Relaxed structures from a DFT study of Y on Ge's site in GeSi3 (P-4m2)

They can include metastable forms and reference structures, such as a clean host or a free molecule. Learned potentials proposed many of the starting structures, and made any amorphous part.

A periodic cell (Ge23Si72Y, atomic moments summing to 0.5 μB), relaxed in r2SCAN:
96
Lattice="7.7711 0 -10.9852 3.8855 11.6566 -5.4926 7.7711 3.8855 10.9852" pbc="T T T"
Si 9.729 9.68 -13.722
Si 9.72 7.757 -12.384
Si 9.71 11.613 -12.362
Si 13.607 11.627 -12.362
Ge 7.789 7.78 -11.01
Ge 11.66 7.769 -10.979
Ge 11.658 11.661 -10.971
Y 8.14 0.663 -10.655
Si 11.66 5.837 -9.569
Si 7.77 5.866 -9.576
Si 7.796 9.702 -9.61
Si 11.665 9.717 -9.573
Si 15.575 13.618 -9.545
Si 7.728 2.82 -8.922
Si 9.782 1.948 -8.164
Si 9.717 5.826 -8.233
Si 9.715 9.714 -8.24
Si 13.608 9.72 -8.231
Si 13.616 13.604 -8.226
Si 5.969 11.568 -7.105
Si 5.811 3.883 -6.869
Si 5.825 7.749 -6.883
Si 9.714 7.778 -6.895
Si 13.599 7.779 -6.89
Si 9.736 11.659 -6.887
Si 13.619 11.664 -6.884
Si 9.737 3.912 -6.843
Ge 3.88 0.009 -5.472
Ge 3.878 3.928 -5.459
Ge 7.769 3.882 -5.472
Ge 3.893 7.815 -5.465
Ge 7.773 7.766 -5.492
Ge 11.653 7.786 -5.497
Ge 7.772 11.631 -5.513
Ge 11.675 11.666 -5.486
Ge 15.559 11.668 -5.481
Ge 11.682 3.907 -5.447
Si 7.782 1.945 -4.067
Si 3.909 1.976 -4.096
Si 7.774 5.835 -4.073
Si 3.891 5.87 -4.072
Si 11.661 5.867 -4.078
Si 7.751 9.706 -4.078
Si 11.654 9.726 -4.085
Si 15.543 9.721 -4.086
Si 3.882 9.77 -4.067
Si 11.658 13.613 -4.083
Si 15.555 13.618 -4.082
Si 9.704 9.71 -2.75
Si 5.834 1.946 -2.731
Si 1.946 5.827 -2.749
Si 5.83 5.837 -2.73
Si 9.72 5.828 -2.736
Si 13.589 5.809 -2.741
Si 5.809 9.677 -2.726
Si 13.599 9.723 -2.746
Si 9.711 13.594 -2.741
Si 13.606 13.609 -2.747
Si 1.975 3.867 -1.42
Si 5.84 3.894 -1.393
Si 9.725 3.89 -1.386
Si 5.854 7.766 -1.365
Si 9.712 7.775 -1.395
Si 13.571 7.769 -1.422
Si 9.706 11.651 -1.402
Si 13.602 11.669 -1.403
Si 13.704 3.928 -1.339
Ge 15.538 7.836 -0.058
Ge 3.895 3.894 0.006
Ge 7.78 3.896 0.01
Ge 11.695 3.884 -0.025
Ge 7.789 7.772 0.033
Ge 11.653 7.784 0.009
Ge 7.783 11.675 0.024
Ge 11.653 11.66 -0.009
Si 3.891 1.94 1.382
Si 7.779 5.833 1.428
Si 11.629 5.825 1.383
Si 7.783 9.729 1.422
Si 11.653 9.729 1.41
Si 11.646 13.597 1.399
Si 13.595 9.698 2.749
Si 13.627 13.501 2.666
Si 5.831 5.827 2.759
Si 9.718 5.836 2.767
Si 13.494 5.796 2.812
Si 9.722 9.737 2.767
Si 9.74 13.647 2.792
Si 5.827 3.888 4.101
Si 9.721 3.892 4.1
Si 9.721 7.79 4.104
Si 9.734 11.687 4.108
Ge 7.776 3.886 5.495
Ge 7.772 7.777 5.493
Si 7.759 5.838 6.894
Si 9.732 5.814 8.197

A periodic cell (Ge11Si36Y, atomic moments summing to 0.5 μB), relaxed in r2SCAN:
48
Lattice="-3.8855 -7.7711 -5.4926 3.8855 -7.7711 5.4926 -7.7711 3.8855 5.4926" pbc="T T T"
Si -1.972 -9.73 -2.729
Si -5.935 -5.882 -2.726
Si -1.965 -11.673 -1.426
Si -5.842 -7.818 -1.4
Si -1.934 -7.776 -1.409
Si -5.835 -3.896 -1.425
Si -1.933 -3.809 -1.365
Ge -3.882 -7.755 -0.021
Ge -7.819 -3.904 -0.03
Ge -3.9 -3.883 0.018
Ge 0.011 -3.767 0.02
Si -3.868 -9.706 1.35
Si 0.022 -9.664 1.39
Si -7.823 -5.846 1.384
Si -3.898 -5.834 1.399
Si 0.003 -5.747 1.372
Si -7.784 -1.936 1.354
Si -3.888 -1.924 1.382
Si -0.019 -1.84 1.423
Si -0.05 -12.62 2.14
Si -5.819 -9.748 2.666
Si -1.941 -9.721 2.717
Si -5.866 -5.85 2.714
Si -1.939 -5.834 2.726
Si 1.918 -5.85 2.739
Si -5.843 -1.966 2.721
Si -1.952 -1.977 2.751
Si -9.64 -1.891 2.823
Si -5.747 -11.763 3.867
Si -5.821 -7.814 4.035
Si -1.924 -7.786 4.056
Si 2.107 -7.738 4.133
Si -5.848 -3.908 4.058
Si -1.981 -3.909 4.081
Si -5.855 -0.021 4.058
Ge -3.886 -7.778 5.443
Ge 0.068 -7.806 5.394
Ge -7.774 -7.724 5.441
Ge -3.917 -3.91 5.482
Ge -0.02 -3.891 5.466
Ge -7.764 -3.816 5.493
Ge -3.918 -0.016 5.473
Y -7.371 -10.902 5.874
Si -0.008 -5.878 6.787
Si -3.92 -5.861 6.856
Si -3.921 -1.956 6.867
Si -1.926 -5.928 8.122
Si -5.815 -5.774 8.255

A periodic cell (Ge23Si72Y, atomic moments summing to 0.5 μB), relaxed in r2SCAN:
96
Lattice="7.7711 0 -10.9852 3.8855 11.6566 -5.4926 7.7711 3.8855 10.9852" pbc="T T T"
Si 9.737 9.69 -13.735
Si 9.722 7.767 -12.396
Si 9.707 11.618 -12.368
Si 13.608 11.638 -12.364
Ge 11.657 7.779 -10.985
Ge 11.654 11.675 -10.979
Y 8.179 0.752 -10.646
Si 11.658 5.849 -9.572
Si 7.773 5.882 -9.583
Si 7.797 9.713 -9.614
Si 11.66 9.731 -9.58
Si 15.579 13.63 -9.544
Si 7.72 2.899 -8.871
Si 9.779 1.964 -8.16
Si 9.715 5.839 -8.236
Si 9.712 9.723 -8.243
Si 13.603 9.726 -8.24
Si 5.953 11.565 -7.119
Si 5.824 3.878 -6.893
Si 5.821 7.751 -6.888
Si 9.711 7.789 -6.892
Si 13.603 7.786 -6.896
Si 9.726 11.671 -6.892
Si 13.612 11.668 -6.889
Si 9.736 3.925 -6.842
Ge 3.878 0.017 -5.477
Ge 3.884 3.942 -5.467
Ge 7.766 3.893 -5.474
Ge 11.685 3.916 -5.451
Ge 3.894 7.836 -5.464
Ge 7.767 7.777 -5.495
Ge 11.657 7.792 -5.502
Ge 7.758 11.641 -5.517
Ge 11.667 11.678 -5.492
Ge 15.557 11.676 -5.491
Si 3.915 1.987 -4.102
Si 7.781 1.957 -4.07
Si 7.772 5.848 -4.074
Si 3.893 5.887 -4.075
Si 11.662 5.875 -4.082
Si 7.748 9.717 -4.079
Si 11.652 9.735 -4.094
Si 15.545 9.73 -4.095
Si 3.889 9.821 -4.088
Si 11.66 13.625 -4.087
Si 15.561 13.627 -4.09
Si 9.704 9.718 -2.756
Si 13.601 9.728 -2.757
Si 13.612 13.613 -2.755
Si 5.835 1.958 -2.734
Si 9.729 1.952 -2.739
Si 5.829 5.846 -2.734
Si 9.721 5.835 -2.742
Si 13.59 5.815 -2.749
Si 5.806 9.688 -2.73
Si 1.975 3.877 -1.424
Si 5.843 3.905 -1.394
Si 9.726 3.895 -1.395
Si 5.851 7.776 -1.368
Si 9.711 7.782 -1.399
Si 13.572 7.775 -1.43
Si 9.708 11.658 -1.407
Si 13.604 11.674 -1.411
Si 13.732 3.944 -1.324
Ge 15.535 7.85 -0.059
Ge 3.895 3.908 0
Ge 7.784 3.907 0.004
Ge 11.698 3.891 -0.037
Ge 7.787 7.784 0.024
Ge 11.657 7.787 0
Ge 7.787 11.685 0.021
Ge 11.654 11.664 -0.017
Ge 15.564 11.681 -0.036
Si 3.886 1.955 1.379
Si 7.78 5.846 1.422
Si 11.627 5.828 1.373
Si 7.782 9.739 1.419
Si 11.652 9.734 1.402
Si 11.642 13.603 1.39
Si 5.825 1.944 2.744
Si 13.596 9.704 2.736
Si 13.625 13.497 2.651
Si 5.831 5.833 2.75
Si 9.72 5.845 2.759
Si 13.496 5.783 2.788
Si 9.723 9.744 2.758
Si 9.745 13.658 2.797
Si 5.828 3.895 4.095
Si 9.722 3.899 4.091
Si 9.726 7.801 4.098
Si 9.737 11.693 4.106
Ge 7.779 3.893 5.488
Ge 7.776 7.784 5.484
Si 7.76 5.848 6.887
Si 9.732 5.821 8.189
Si 9.718 9.72 8.227

A periodic cell (Ge11Si36Y, charge +1), relaxed in HSE06:
48
Lattice="-3.8855 -7.7711 -5.4926 3.8855 -7.7711 5.4926 -7.7711 3.8855 5.4926" pbc="T T T"
Y -3.802 -7.628 -4.609
Si -5.899 -5.79 -2.752
Si -1.971 -7.78 -1.458
Si -2.009 -11.701 -1.444
Si -5.79 -7.782 -1.442
Si -5.841 -3.857 -1.392
Si -1.943 -3.841 -1.414
Ge -7.827 -3.887 -0.057
Ge -3.873 -7.785 -0.02
Ge -3.877 -3.895 -0.024
Si -7.773 -5.841 1.331
Si -7.764 -1.938 1.332
Si -3.898 -1.937 1.33
Si -3.891 -9.719 1.38
Si 0.017 -9.721 1.391
Si 0.022 -5.903 1.396
Si -3.879 -5.834 1.361
Si -0.023 -2.471 1.532
Si -0.007 -12.824 1.766
Si -5.827 -9.759 2.72
Si -1.947 -9.72 2.713
Si -9.704 -5.876 2.711
Si -5.832 -5.833 2.686
Si -1.942 -5.833 2.713
Si -5.827 -1.957 2.688
Si -1.985 -1.983 2.723
Si -9.656 -1.888 2.745
Si -5.782 -7.783 3.998
Si -5.813 -3.897 4.034
Si -5.782 -0.005 3.993
Si -5.963 -11.641 4.127
Si -1.952 -7.776 4.057
Si -1.967 -3.915 4.093
Si 2.102 -7.777 4.218
Ge -7.769 -7.709 5.296
Ge -7.732 -0.166 5.344
Ge 0.017 -7.771 5.41
Ge -7.752 -3.909 5.433
Ge -3.883 -0.027 5.442
Ge -3.893 -7.76 5.455
Ge -3.906 -3.9 5.488
Ge -0.025 -3.886 5.484
Si -0.048 -5.849 6.843
Si -3.894 -5.843 6.879
Si -3.887 -1.954 6.874
Si -1.959 -5.78 8.234
Si -5.805 -5.77 8.256
Si -5.813 -2.021 8.25

A periodic cell (Ge11Si36Y, net moment 1 μB), relaxed in HSE06:
48
Lattice="-3.8855 -7.7711 -5.4926 3.8855 -7.7711 5.4926 -7.7711 3.8855 5.4926" pbc="T T T"
Y -3.699 -7.287 -4.807
Si -1.962 -9.78 -2.769
Si -5.91 -5.857 -2.74
Si -1.954 -7.81 -1.452
Si -1.981 -11.709 -1.442
Si -5.818 -7.833 -1.436
Si -5.853 -3.9 -1.402
Si -1.92 -3.858 -1.38
Ge -7.842 -3.91 -0.051
Ge -3.875 -7.786 -0.042
Ge -3.888 -3.913 -0.012
Si -3.871 -9.727 1.337
Si -7.77 -1.955 1.334
Si 0.018 -9.771 1.381
Si -7.798 -5.854 1.358
Si -3.891 -5.857 1.371
Si 0.004 -5.887 1.369
Si -0.033 -2.136 1.428
Si -3.894 -1.953 1.353
Si -0.01 -12.592 2.057
Si -1.949 -9.755 2.707
Si -5.8 -9.745 2.667
Si -1.946 -5.859 2.715
Si -5.846 -5.842 2.697
Si -5.837 -1.962 2.7
Si -1.97 -2.023 2.736
Si -9.634 -1.914 2.78
Si -5.905 -11.654 4.01
Si -5.79 -7.804 4.002
Si -1.932 -7.807 4.049
Si -5.834 -3.906 4.045
Si -5.823 -0.021 4.035
Si -1.983 -3.941 4.091
Si 2.091 -7.769 4.156
Ge -7.76 -7.82 5.348
Ge -3.884 -7.784 5.447
Ge 0.038 -7.8 5.409
Ge -7.77 -3.925 5.455
Ge -3.916 -3.928 5.487
Ge -0.019 -3.912 5.464
Ge -7.74 -0.072 5.459
Ge -3.897 -0.03 5.455
Si -0.038 -5.872 6.828
Si -3.903 -5.867 6.877
Si -3.894 -1.969 6.862
Si -1.949 -5.839 8.207
Si -5.837 -2.004 8.22
Si -5.811 -5.81 8.259

A periodic cell (Ge11Si36Y, charge -1), relaxed in HSE06:
48
Lattice="-3.8855 -7.7711 -5.4926 3.8855 -7.7711 5.4926 -7.7711 3.8855 5.4926" pbc="T T T"
Y -3.653 -7.084 -4.937
Si -5.896 -5.914 -2.758
Si -1.97 -9.798 -2.742
Si -1.957 -11.736 -1.441
Si -5.839 -7.859 -1.431
Si -1.939 -7.825 -1.442
Si -5.836 -3.947 -1.428
Si -1.939 -3.874 -1.385
Ge -7.822 -3.921 -0.056
Ge -3.879 -7.787 -0.05
Ge -3.902 -3.923 0.005
Ge 0.003 -3.841 0.009
Si -3.863 -9.733 1.326
Si -7.781 -1.972 1.338
Si 0.025 -9.745 1.366
Si -7.816 -5.859 1.369
Si -3.902 -5.868 1.386
Si -0.004 -5.82 1.351
Si -3.89 -1.957 1.371
Si -0.026 -1.949 1.428
Si -0.017 -12.483 2.201
Si -5.792 -9.769 2.656
Si -1.937 -9.782 2.699
Si -5.861 -5.86 2.707
Si -1.946 -5.887 2.716
Si 1.922 -5.904 2.717
Si -5.843 -1.966 2.708
Si -1.958 -2.044 2.75
Si -9.642 -1.939 2.788
Si -5.875 -11.703 3.972
Si -5.807 -7.832 4.004
Si -1.931 -7.84 4.047
Si -5.841 -3.914 4.044
Si 2.09 -7.787 4.128
Si -1.978 -3.969 4.083
Si -5.853 -0.023 4.057
Ge -7.756 -7.802 5.396
Ge -3.89 -7.8 5.445
Ge 0.046 -7.824 5.397
Ge -7.771 -3.886 5.468
Ge -3.914 -3.937 5.48
Ge -0.007 -3.928 5.461
Ge -3.912 -0.033 5.462
Si -0.021 -5.9 6.815
Si -3.908 -5.878 6.869
Si -3.9 -1.977 6.861
Si -1.936 -5.876 8.178
Si -5.819 -5.828 8.247

A periodic cell (Ge11Si36Y, charge -2, net moment 1 μB), relaxed in HSE06:
48
Lattice="-3.8855 -7.7711 -5.4926 3.8855 -7.7711 5.4926 -7.7711 3.8855 5.4926" pbc="T T T"
Y -3.751 -6.988 -4.84
Si -1.99 -9.789 -2.768
Si -5.872 -5.95 -2.768
Si -1.958 -11.726 -1.46
Si -1.953 -7.82 -1.467
Si -5.852 -7.863 -1.433
Si -5.819 -3.96 -1.443
Si -1.932 -3.863 -1.405
Ge -3.886 -7.799 -0.055
Ge -7.814 -3.938 -0.073
Ge -3.885 -3.916 -0.005
Ge 0.001 -3.853 0.006
Si -3.873 -9.743 1.33
Si -0.008 -5.834 1.343
Si -7.767 -1.993 1.336
Si -0.012 -1.904 1.349
Si 0.028 -9.769 1.362
Si -7.812 -5.867 1.37
Si -3.892 -5.867 1.371
Si -3.869 -1.965 1.376
Si 0.015 -12.426 2.194
Si -5.795 -9.796 2.685
Si -1.938 -9.782 2.697
Si -5.844 -5.857 2.691
Si -1.945 -5.89 2.718
Si 1.904 -5.923 2.734
Si -5.826 -1.969 2.703
Si -1.915 -2.035 2.726
Si -9.621 -1.933 2.778
Si -5.797 -7.825 3.983
Si -5.844 -3.917 4.045
Si -5.944 -11.698 4.062
Si -1.933 -7.842 4.051
Si 2.098 -7.79 4.146
Si -1.974 -3.959 4.071
Si -5.847 -0.027 4.06
Ge -7.745 -7.793 5.36
Ge -3.894 -7.812 5.447
Ge 0.045 -7.822 5.407
Ge -7.788 -3.901 5.463
Ge -3.911 -3.942 5.48
Ge -0.002 -3.942 5.462
Ge -3.909 -0.057 5.484
Si -0.026 -5.902 6.845
Si -3.907 -5.882 6.874
Si -3.91 -1.996 6.887
Si -5.823 -5.812 8.242
Si -1.946 -5.848 8.212

A periodic cell (Ge11Si36Y, charge +1), relaxed in DD-RSH-CAM:
48
Lattice="-3.8855 -7.7711 -5.4926 3.8855 -7.7711 5.4926 -7.7711 3.8855 5.4926" pbc="T T T"
Y -3.799 -7.624 -4.589
Si -5.9 -5.793 -2.755
Si -2.012 -11.702 -1.452
Si -1.972 -7.779 -1.467
Si -5.788 -7.781 -1.448
Si -5.846 -3.859 -1.397
Si -1.944 -3.839 -1.42
Ge -7.837 -3.888 -0.059
Ge -3.871 -7.787 -0.019
Ge -3.879 -3.896 -0.026
Si -7.774 -5.841 1.335
Si -7.765 -1.938 1.334
Si -3.898 -1.936 1.332
Si -3.892 -9.719 1.388
Si 0.02 -9.723 1.395
Si 0.025 -5.904 1.401
Si -3.878 -5.834 1.366
Si -0.025 -2.474 1.532
Si -0.009 -12.815 1.773
Si -5.83 -9.763 2.723
Si -1.945 -9.721 2.713
Si -9.707 -5.874 2.709
Si -5.833 -5.833 2.684
Si -1.941 -5.832 2.713
Si -5.827 -1.957 2.685
Si -1.986 -1.98 2.72
Si -9.656 -1.887 2.743
Si -5.78 -7.783 3.99
Si -5.813 -3.896 4.027
Si -5.778 -0.005 3.985
Si -5.982 -11.641 4.131
Si -1.947 -7.776 4.051
Si -1.967 -3.913 4.086
Si 2.123 -7.779 4.226
Ge -7.769 -7.709 5.29
Ge -7.73 -0.17 5.338
Ge 0.027 -7.77 5.406
Ge -7.753 -3.911 5.432
Ge -3.881 -0.028 5.443
Ge -3.891 -7.759 5.454
Ge -3.907 -3.899 5.488
Ge -0.026 -3.885 5.486
Si -0.051 -5.851 6.849
Si -3.895 -5.843 6.884
Si -3.889 -1.954 6.881
Si -1.961 -5.776 8.238
Si -5.804 -5.766 8.259
Si -5.812 -2.027 8.257

A periodic cell (Ge11Si36Y, net moment 1 μB), relaxed in DD-RSH-CAM:
48
Lattice="-3.8855 -7.7711 -5.4926 3.8855 -7.7711 5.4926 -7.7711 3.8855 5.4926" pbc="T T T"
Y -3.69 -7.288 -4.777
Si -1.965 -9.776 -2.772
Si -5.907 -5.861 -2.746
Si -1.985 -11.708 -1.452
Si -1.952 -7.806 -1.461
Si -5.817 -7.832 -1.441
Si -5.857 -3.904 -1.41
Si -1.925 -3.854 -1.387
Ge -7.851 -3.911 -0.054
Ge -3.872 -7.786 -0.042
Ge -3.893 -3.913 -0.013
Si -3.87 -9.727 1.343
Si -7.771 -1.956 1.336
Si 0.021 -9.775 1.383
Si -7.8 -5.853 1.362
Si -3.891 -5.857 1.377
Si 0.008 -5.887 1.375
Si -0.037 -2.144 1.428
Si -3.895 -1.951 1.355
Si -0.011 -12.582 2.064
Si -1.946 -9.755 2.707
Si -5.801 -9.748 2.669
Si -1.944 -5.859 2.714
Si -5.847 -5.842 2.695
Si -5.837 -1.962 2.697
Si -1.972 -2.02 2.733
Si 1.959 -9.688 2.77
Si -9.634 -1.911 2.778
Si -5.926 -11.654 4.014
Si -5.79 -7.804 3.994
Si -1.928 -7.807 4.045
Si -5.834 -3.905 4.038
Si -5.82 -0.02 4.027
Si -1.982 -3.94 4.084
Si 2.12 -7.771 4.168
Ge -7.761 -7.827 5.343
Ge -3.884 -7.783 5.445
Ge 0.049 -7.799 5.402
Ge -7.769 -3.925 5.455
Ge -3.915 -3.927 5.486
Ge -0.019 -3.912 5.466
Ge -7.741 -0.076 5.45
Ge -3.896 -0.031 5.456
Si -0.04 -5.875 6.833
Si -3.906 -5.867 6.882
Si -3.896 -1.971 6.87
Si -1.952 -5.835 8.209
Si -5.835 -2.012 8.227

A periodic cell (Ge11Si36Y, charge -1), relaxed in DD-RSH-CAM:
48
Lattice="-3.8855 -7.7711 -5.4926 3.8855 -7.7711 5.4926 -7.7711 3.8855 5.4926" pbc="T T T"
Y -3.641 -7.079 -4.921
Si -5.892 -5.918 -2.764
Si -1.976 -9.797 -2.746
Si -1.94 -7.825 -1.451
Si -1.959 -11.736 -1.45
Si -5.838 -7.86 -1.438
Si -5.841 -3.951 -1.432
Si -1.942 -3.871 -1.387
Ge -7.832 -3.922 -0.059
Ge -3.878 -7.787 -0.049
Ge -3.906 -3.922 0.007
Ge 0.003 -3.838 0.007
Si -3.862 -9.732 1.333
Si -7.782 -1.972 1.34
Si 0.026 -9.747 1.37
Si -7.82 -5.859 1.374
Si -3.901 -5.868 1.392
Si -0.001 -5.819 1.356
Si -3.89 -1.954 1.374
Si -0.031 -1.939 1.423
Si -0.017 -12.477 2.207
Si -5.793 -9.772 2.659
Si -1.936 -9.784 2.701
Si -5.863 -5.86 2.705
Si -1.943 -5.888 2.716
Si 1.924 -5.912 2.723
Si -5.844 -1.966 2.705
Si -1.958 -2.045 2.748
Si 1.951 -9.71 2.759
Si -9.643 -1.936 2.787
Si -5.894 -11.705 3.972
Si -5.807 -7.832 3.998
Si -1.926 -7.84 4.044
Si -5.841 -3.914 4.038
Si 2.117 -7.79 4.137
Si -1.98 -3.969 4.078
Si -5.852 -0.023 4.05
Ge -7.757 -7.809 5.393
Ge -3.888 -7.798 5.444
Ge 0.059 -7.823 5.391
Ge -7.772 -3.885 5.468
Ge -3.916 -3.937 5.482
Ge -0.008 -3.927 5.461
Ge -3.911 -0.034 5.462
Si -0.022 -5.901 6.817
Si -3.911 -5.878 6.876
Si -3.901 -1.978 6.868
Si -1.937 -5.876 8.178

A periodic cell (Ge11Si36Y, charge -2, net moment 1 μB), relaxed in DD-RSH-CAM:
48
Lattice="-3.8855 -7.7711 -5.4926 3.8855 -7.7711 5.4926 -7.7711 3.8855 5.4926" pbc="T T T"
Y -3.738 -6.986 -4.828
Si -1.996 -9.788 -2.772
Si -5.869 -5.951 -2.773
Si -1.961 -11.727 -1.467
Si -1.955 -7.819 -1.476
Si -5.85 -7.863 -1.441
Si -5.825 -3.962 -1.446
Si -1.934 -3.858 -1.407
Ge -3.885 -7.799 -0.054
Ge -7.826 -3.94 -0.076
Ge -3.889 -3.916 -0.002
Ge 0.002 -3.852 0.005
Si -3.872 -9.742 1.337
Si -0.006 -5.835 1.348
Si -7.768 -1.994 1.338
Si -0.014 -1.896 1.341
Si 0.029 -9.769 1.365
Si -7.816 -5.867 1.374
Si -3.893 -5.868 1.378
Si -3.867 -1.962 1.381
Si 0.013 -12.418 2.201
Si -5.796 -9.801 2.688
Si -1.936 -9.782 2.7
Si -5.847 -5.858 2.69
Si -1.944 -5.891 2.718
Si 1.906 -5.93 2.74
Si -5.826 -1.968 2.702
Si -1.912 -2.035 2.723
Si 1.947 -9.693 2.753
Si -9.623 -1.929 2.777
Si -5.796 -7.827 3.976
Si -1.928 -7.842 4.048
Si -5.844 -3.916 4.038
Si -5.965 -11.703 4.062
Si -1.976 -3.959 4.064
Si -5.845 -0.026 4.055
Si 2.123 -7.792 4.154
Ge -7.745 -7.798 5.359
Ge -3.893 -7.811 5.447
Ge 0.057 -7.823 5.403
Ge -7.789 -3.901 5.461
Ge -3.912 -3.942 5.481
Ge -0.004 -3.94 5.462
Ge -3.907 -0.059 5.484
Si -0.026 -5.903 6.847
Si -3.91 -5.883 6.879
Si -3.911 -1.998 6.894
Si -1.948 -5.848 8.21
